Relaxed surfaces of ZrNiBC (P4/nmm)

Miller indices refer to the conventional cell with roughly a = 3.4 Å, c = 7.4 Å. A slab's termination, or an adsorbate's site, needn't be the most stable one. Unless it was free, the lattice is the bulk crystal's, which may come from another functional.

A (001) slab (2 B, 2 C, 2 Ni and 2 Zr atoms), relaxed in r2SCAN:
8
Lattice="3.3807 0 0 0 3.3807 0 0 0 20.4106" pbc="T T F"
C 2.536 2.536 7.456
Zr 0.845 0.845 7.776
B 2.536 2.536 8.992
Ni 2.536 0.845 10.205
Ni 0.845 2.536 10.205
B 0.845 0.845 11.419
Zr 2.536 2.536 12.635
C 0.845 0.845 12.955

A (001) slab with CO added as an adsorbate (8 B, 9 C, 8 Ni, 1 O and 8 Zr atoms), relaxed in r2SCAN with the first 20 atoms held:
34
Lattice="6.7613 0 0 0 6.7613 0 0 0 20.4106" pbc="T T F"
C 2.536 2.536 6.206
C 5.916 2.536 6.206
C 2.536 5.916 6.206
C 5.916 5.916 6.206
Zr 0.845 0.845 6.526
Zr 4.226 0.845 6.526
Zr 0.845 4.226 6.526
Zr 4.226 4.226 6.526
B 2.536 2.536 7.742
B 5.916 2.536 7.742
B 2.536 5.916 7.742
B 5.916 5.916 7.742
Ni 2.536 0.845 8.955
Ni 5.916 0.845 8.955
Ni 0.845 2.536 8.955
Ni 4.226 2.536 8.955
Ni 2.536 4.226 8.955
Ni 5.916 4.226 8.955
Ni 0.845 5.916 8.955
Ni 4.226 5.916 8.955
B 4.226 4.226 10.123
B 0.845 0.844 10.21
B 4.226 0.845 10.172
B 0.845 4.226 10.172
Zr 2.6 2.601 11.32
Zr 5.852 2.6 11.319
Zr 2.6 5.852 11.319
Zr 5.851 5.852 11.319
C 4.225 0.846 11.71
C 0.845 4.226 11.71
C 4.226 4.226 11.685
C 0.843 0.849 11.806
C 0.855 0.814 13.106
O 0.865 0.787 14.282

A (001) slab with CO added as an adsorbate (8 B, 9 C, 8 Ni, 1 O and 8 Zr atoms), relaxed in r2SCAN with the first 20 atoms held:
34
Lattice="6.7613 0 0 0 6.7613 0 0 0 20.4106" pbc="T T F"
C 2.536 2.536 6.206
C 5.916 2.536 6.206
C 2.536 5.916 6.206
C 5.916 5.916 6.206
Zr 0.845 0.845 6.526
Zr 4.226 0.845 6.526
Zr 0.845 4.226 6.526
Zr 4.226 4.226 6.526
B 2.536 2.536 7.742
B 5.916 2.536 7.742
B 2.536 5.916 7.742
B 5.916 5.916 7.742
Ni 2.536 0.845 8.955
Ni 5.916 0.845 8.955
Ni 0.845 2.536 8.955
Ni 4.226 2.536 8.955
Ni 2.536 4.226 8.955
Ni 5.916 4.226 8.955
Ni 0.845 5.916 8.955
Ni 4.226 5.916 8.955
B 0.848 0.845 10.144
B 0.839 4.23 10.149
B 4.241 0.811 10.191
B 4.233 4.23 10.161
Zr 5.955 2.572 11.319
Zr 5.955 5.884 11.316
Zr 2.521 5.895 11.476
Zr 2.51 2.626 11.64
C 0.77 0.866 11.657
C 4.269 0.903 11.732
C 0.869 4.241 11.704
C 4.221 4.235 11.694
C 3.358 0.734 12.824
O 2.992 1.734 13.555
